Relaxed surfaces of NbPt3 (Pmmn)

Miller indices refer to the conventional cell with roughly a = 4.6 Å, b = 5.6 Å, c = 4.9 Å. A slab's termination, or an adsorbate's site, needn't be the most stable one. Unless it was free, the lattice is the bulk crystal's, which may come from another functional.

A (100) slab (4 Nb and 12 Pt atoms), relaxed in RPBE:
16
Lattice="4.9571 0 0 0 5.6331 0 0 0 21.7346" pbc="T T F"
Pt 1.644 0.036 7.399
Pt 4.194 1.408 7.351
Pt 1.644 2.781 7.399
Nb 4.212 4.225 7.568
Nb 0.796 1.408 9.624
Pt 3.301 2.821 9.72
Pt 3.301 5.628 9.72
Pt 0.758 4.225 9.757
Pt 1.656 0.005 12.014
Pt 4.199 1.408 11.977
Pt 1.656 2.812 12.014
Nb 4.161 4.225 12.111
Nb 0.745 1.408 14.166
Pt 3.313 2.852 14.335
Pt 3.313 5.597 14.335
Pt 0.763 4.225 14.384

A (100) slab with O added as an adsorbate (8 Nb, 1 O and 24 Pt atoms), relaxed in RPBE with the first 16 atoms held:
33
Lattice="4.9571 5.6331 0 -4.9571 5.6331 0 0 0 21.7346" pbc="T T F"
Pt -0.763 1.408 6.101
Pt 1.644 2.781 6.149
Pt -3.313 5.669 6.149
Pt 1.644 5.669 6.149
Pt -0.763 7.041 6.101
Pt 1.644 8.414 6.149
Nb -0.745 4.225 6.318
Nb -0.745 9.858 6.318
Nb 0.796 1.408 8.374
Nb 0.796 7.041 8.374
Pt -1.656 2.821 8.47
Pt 0.758 4.225 8.507
Pt -1.656 5.628 8.47
Pt 3.301 5.628 8.47
Pt -1.656 8.454 8.47
Pt 0.758 9.858 8.507
Pt -0.827 1.408 10.705
Pt 1.644 5.635 10.741
Pt -0.792 7.041 10.718
Pt 1.644 8.447 10.741
Pt 1.61 2.805 10.752
Nb -0.819 4.21 10.847
Pt -3.347 5.645 10.753
Nb -0.819 9.873 10.847
Nb 0.735 7.041 12.884
Pt -1.657 5.585 13.029
Pt -1.657 8.498 13.029
Pt -1.647 2.854 13.067
Pt 0.745 4.28 13.097
Pt 3.311 5.595 13.067
Pt 0.746 9.802 13.096
Nb 0.744 1.413 13.369
O 1.041 1.412 15.061

A (100) slab (8 Nb and 24 Pt atoms), relaxed in RPBE with the first 16 atoms held:
32
Lattice="4.9571 5.6331 0 -4.9571 5.6331 0 0 0 21.7346" pbc="T T F"
Pt -0.763 1.408 6.101
Pt 1.644 2.781 6.149
Pt -3.313 5.669 6.149
Pt 1.644 5.669 6.149
Pt -0.763 7.041 6.101
Pt 1.644 8.414 6.149
Nb -0.745 4.225 6.318
Nb -0.745 9.858 6.318
Nb 0.796 1.408 8.374
Nb 0.796 7.041 8.374
Pt -1.656 2.821 8.47
Pt 0.758 4.225 8.507
Pt -1.656 5.628 8.47
Pt 3.301 5.628 8.47
Pt -1.656 8.454 8.47
Pt 0.758 9.858 8.507
Pt -0.756 1.408 10.733
Pt -0.756 7.042 10.731
Pt 1.665 2.812 10.765
Pt -3.292 5.637 10.765
Pt 1.659 5.638 10.764
Pt 1.659 8.445 10.764
Nb -0.79 4.222 10.86
Nb -0.79 9.861 10.86
Nb 0.761 1.408 12.915
Nb 0.755 7.042 12.918
Pt -1.631 2.853 13.084
Pt 0.776 4.225 13.131
Pt -1.63 5.594 13.087
Pt 3.326 5.597 13.084
Pt -1.631 8.489 13.087
Pt 0.775 9.857 13.131
